Relaxed structures: Fd-3m Ge(110) on Pnma CaTiO3(001)

2 cells of Ge(110) on 1 of CaTiO3(001), with [001] along [100]; the film is strained by −3.8% and −4.8% in the plane and +3.1% along its normal. The learned potential PET-MAD placed the film on the substrate, for up to three pairs of terminations. DFT then relaxed up to 6 Å on each side of the interface, with the rest of the substrate held and the rest of the film rigid, and the same atoms of each slab alone.

The strained slab of Fd-3m Ge(110) alone (Ge44H4), relaxed in r2SCAN+rVV10:
48
Lattice="5.4441 0 0 0 7.62 0 0 0 35.84" pbc="T T F"
Ge 4.502 3.804 6.821
Ge 4.502 7.614 6.821
Ge 0.318 1.899 7.655
Ge 0.318 5.709 7.655
Ge 3.573 3.8 9.2
Ge 3.573 7.61 9.2
Ge 2.094 1.895 9.301
Ge 2.094 5.705 9.301
Ge 4.815 3.8 11.319
Ge 4.815 7.609 11.319
Ge 0.808 1.895 11.375
Ge 0.808 5.705 11.375
Ge 2.113 1.893 13.409
Ge 3.543 3.798 13.409
Ge 2.113 5.703 13.409
Ge 3.543 7.608 13.409
Ge 0.821 1.893 15.471
Ge 4.835 3.798 15.472
Ge 0.821 5.703 15.471
Ge 4.835 7.608 15.472
Ge 2.113 1.893 17.535
Ge 3.543 3.798 17.534
Ge 2.113 5.703 17.535
Ge 3.543 7.608 17.534
Ge 0.821 1.893 19.597
Ge 4.835 3.798 19.597
Ge 0.821 5.703 19.597
Ge 4.835 7.608 19.597
Ge 2.113 1.893 21.66
Ge 3.543 3.798 21.66
Ge 2.113 5.703 21.66
Ge 3.543 7.608 21.66
Ge 0.82 1.893 23.714
Ge 4.835 3.799 23.715
Ge 0.82 5.703 23.714
Ge 4.835 7.609 23.715
Ge 2.105 1.894 25.772
Ge 3.547 3.799 25.774
Ge 2.105 5.704 25.772
Ge 3.547 7.609 25.774
Ge 0.821 1.896 27.829
Ge 4.843 3.801 27.823
Ge 0.821 5.706 27.829
Ge 4.843 7.611 27.823
H 1.8 1.895 29.014
H 3.867 3.8 29.01
H 1.8 5.705 29.014
H 3.867 7.61 29.01
